Relaxed point defects in YNiB4 (Pbam)

Each is one defect in a periodic cell, named by the atoms that it adds and removes. Nearby atoms may have rearranged, and its site needn't be the most stable one. Unless it was free, the lattice is the bulk crystal's, which may come from another functional.

One interstitial H atom (B32HNi8Y8), relaxed in r2SCAN with the lattice free:
49
Lattice="-5.9113 -11.4651 0 0.0009 11.4647 -3.4225 -0.0019 -22.9293 0" pbc="T T T"
Ni -2.21 -10.432 -3.399
Ni -3.705 -1.033 -3.399
H -0.002 0 -2.729
B -5.788 -26.486 -1.724
B -4.629 -25.044 -1.717
B -5.091 -23.308 -1.735
B -3.624 -22.399 -1.715
B -3.08 -20.751 -1.715
B -4.236 -19.305 -1.723
B -0.673 -17.73 -1.72
B -3.778 -17.576 -1.722
B -2.139 -16.818 -1.722
B -5.244 -16.664 -1.72
B -1.681 -15.089 -1.723
B -5.785 -15.021 -1.712
B -4.64 -13.588 -1.717
B -2.837 -13.643 -1.715
B -2.293 -11.995 -1.715
B -5.067 -11.855 -1.698
B -0.826 -11.086 -1.735
B -3.627 -10.911 -1.724
B -1.288 -9.351 -1.717
B -3.098 -9.268 -1.715
B -0.129 -7.908 -1.724
B -4.237 -7.839 -1.716
B -0.67 -6.265 -1.723
B -3.779 -6.111 -1.716
B -2.136 -5.354 -1.716
B -5.245 -5.2 -1.723
B -1.678 -3.626 -1.716
B -2.817 -2.197 -1.715
B -2.288 -0.554 -1.724
B -0.848 0.391 -1.698
B -1.275 2.124 -1.717
B -0.13 3.556 -1.712
Y -5.17 -32.682 -0.011
Ni -5.127 -29.673 -0.005
Y -3.712 -26.943 -0.012
Ni -3.713 -23.96 -0.023
Y -5.144 -21.155 -0.026
Y -2.206 -18.921 -0.011
Ni -5.127 -18.201 -0.015
Ni -0.79 -16.193 -0.015
Y -3.711 -15.473 -0.011
Y -0.773 -13.239 -0.026
Ni -2.204 -10.435 -0.023
Y -2.205 -7.451 -0.012
Ni -0.79 -4.722 -0.005
Y -0.747 -1.712 -0.011
